Relaxed structures from a DFT study of O on N's site next to a vacancy of Al in AlN (P63mc)

They can include metastable forms, forms that only their symmetry keeps from distorting, and reference structures, such as a clean host or a free molecule. Many lattices were held, and may come from another functional. Learned potentials proposed many of the starting structures, and made any amorphous part.

A supercell with the defect (79 Al, 79 N and 1 O atoms, charge -2), relaxed in r2SCAN:
159
Lattice="-12.4285 0 0 6.2142 -5.3817 9.9579 -1.5536 13.4542 0" pbc="T T T"
Al -12.422 1.798 0.003
Al -9.326 1.794 0.004
Al -6.22 1.801 0.008
Al -3.104 1.796 0.006
Al -10.874 4.482 0.021
Al -7.775 4.48 0.002
Al -4.662 4.483 0.005
Al -1.547 4.479 0.003
Al -12.429 7.172 0
Al -9.321 7.172 -0.001
Al -6.224 7.166 0.002
Al -3.098 7.167 0.003
Al -10.875 9.868 0.002
Al -7.773 9.864 0.002
Al -1.549 9.863 0.002
Al -12.431 12.561 0
Al -9.32 12.563 0.002
Al -6.218 12.574 0.018
Al -3.103 12.575 0.018
N -4.661 9.868 1.839
N -10.873 -0.897 1.898
N -7.77 -0.892 1.899
N -4.67 -0.885 1.914
N -1.544 -0.887 1.911
N -9.328 1.787 1.881
N -6.22 1.798 1.906
N -3.103 1.796 1.905
N 0.008 1.788 1.882
N -10.874 4.495 1.911
N -7.766 4.489 1.881
N -4.661 4.478 1.9
N -1.555 4.489 1.882
N -9.322 7.174 1.904
N -6.216 7.164 1.906
N -3.106 7.164 1.907
N 0.002 7.174 1.904
N -10.875 9.868 1.904
N -7.776 9.875 1.905
N -1.545 9.873 1.905
Al -6.202 8.975 2.449
Al -10.875 0.908 2.499
Al -7.782 0.91 2.51
Al -4.661 0.909 2.503
Al -1.539 0.911 2.513
Al -6.227 3.596 2.509
Al -3.095 3.595 2.508
Al -10.875 6.27 2.49
Al -7.77 6.265 2.488
Al -4.661 6.271 2.49
Al -1.552 6.265 2.489
Al -9.32 8.97 2.493
Al -3.119 8.975 2.45
Al -0.001 8.97 2.493
Al -4.659 11.65 2.456
Al -10.875 11.666 2.492
Al -7.772 11.667 2.494
Al -1.55 11.666 2.494
Al -9.326 3.587 2.561
Al 0.005 3.588 2.561
N -9.163 3.501 4.347
N -0.158 3.502 4.348
O 1.553 6.57 4.288
N -9.322 -1.798 4.391
N -6.21 -1.798 4.391
N -3.112 -1.806 4.372
N 0.001 -1.797 4.393
N -7.757 0.864 4.401
N -4.66 0.903 4.397
N -1.565 0.866 4.404
N 1.554 0.885 4.391
N -6.186 3.601 4.402
N -3.135 3.602 4.401
N -7.784 6.281 4.387
N -4.66 6.285 4.392
N -1.538 6.282 4.388
N -9.314 8.981 4.392
N -6.212 8.966 4.368
N -3.109 8.97 4.37
N -0.007 8.98 4.392
Al -7.765 -0.903 4.984
Al -4.656 -0.893 4.967
Al -1.56 -0.905 4.973
Al 1.553 -0.887 4.981
Al -9.328 1.832 4.976
Al -6.226 1.805 4.976
Al -3.095 1.807 4.977
Al 0.006 1.833 4.977
Al -7.797 4.458 4.98
Al -4.661 4.489 4.99
Al -1.524 4.459 4.98
Al -9.317 7.182 4.977
Al -6.222 7.172 4.966
Al -3.099 7.175 4.968
Al -0.005 7.182 4.978
Al -7.758 9.867 4.969
Al -4.662 9.86 4.961
Al -1.56 9.868 4.971
Al 1.552 9.868 4.977
N -6.211 -3.59 6.87
N -3.108 -3.592 6.866
N -0.002 -3.59 6.873
N 3.107 -3.587 6.877
N -7.765 -0.907 6.883
N -4.659 -0.899 6.869
N -1.558 -0.909 6.877
N 1.553 -0.902 6.882
N -6.213 1.793 6.883
N -3.109 1.794 6.883
N -0.003 1.779 6.889
N 3.11 1.778 6.889
N -7.754 4.487 6.89
N -4.661 4.489 6.893
N -1.567 4.489 6.891
N -9.333 7.179 6.861
N -6.219 7.175 6.871
N -3.103 7.178 6.874
N 0.011 7.179 6.864
N 1.554 4.496 7.249
Al -6.209 -1.796 7.466
Al -3.11 -1.798 7.465
Al -0.001 -1.794 7.466
Al 3.106 -1.793 7.471
Al -7.772 0.897 7.465
Al -4.66 0.897 7.465
Al -1.55 0.896 7.461
Al 1.553 0.906 7.467
Al -6.217 3.59 7.47
Al -3.104 3.591 7.471
Al 0.013 3.593 7.452
Al 3.093 3.593 7.452
Al -7.779 6.269 7.462
Al -4.661 6.281 7.465
Al -1.543 6.27 7.463
Al 1.554 6.265 7.5
Al -6.214 8.965 7.461
Al -3.107 8.969 7.464
Al 0.001 8.969 7.467
Al 3.107 8.968 7.463
N -4.659 -4.487 9.353
N -1.554 -4.481 9.361
N 1.547 -4.471 9.369
N 4.666 -4.473 9.36
N -6.206 -1.795 9.36
N -3.113 -1.799 9.359
N -0.002 -1.795 9.363
N 3.107 -1.796 9.366
N -4.66 0.893 9.368
N -1.563 0.885 9.364
N 1.553 0.891 9.375
N 4.67 0.886 9.366
N -6.204 3.587 9.376
N -3.117 3.587 9.376
N -0.053 3.556 9.398
N 3.16 3.555 9.397
N -7.77 6.285 9.368
N -4.66 6.284 9.368
N -1.551 6.287 9.37
N 1.554 6.35 9.414
Al 1.554 4.482 9.788
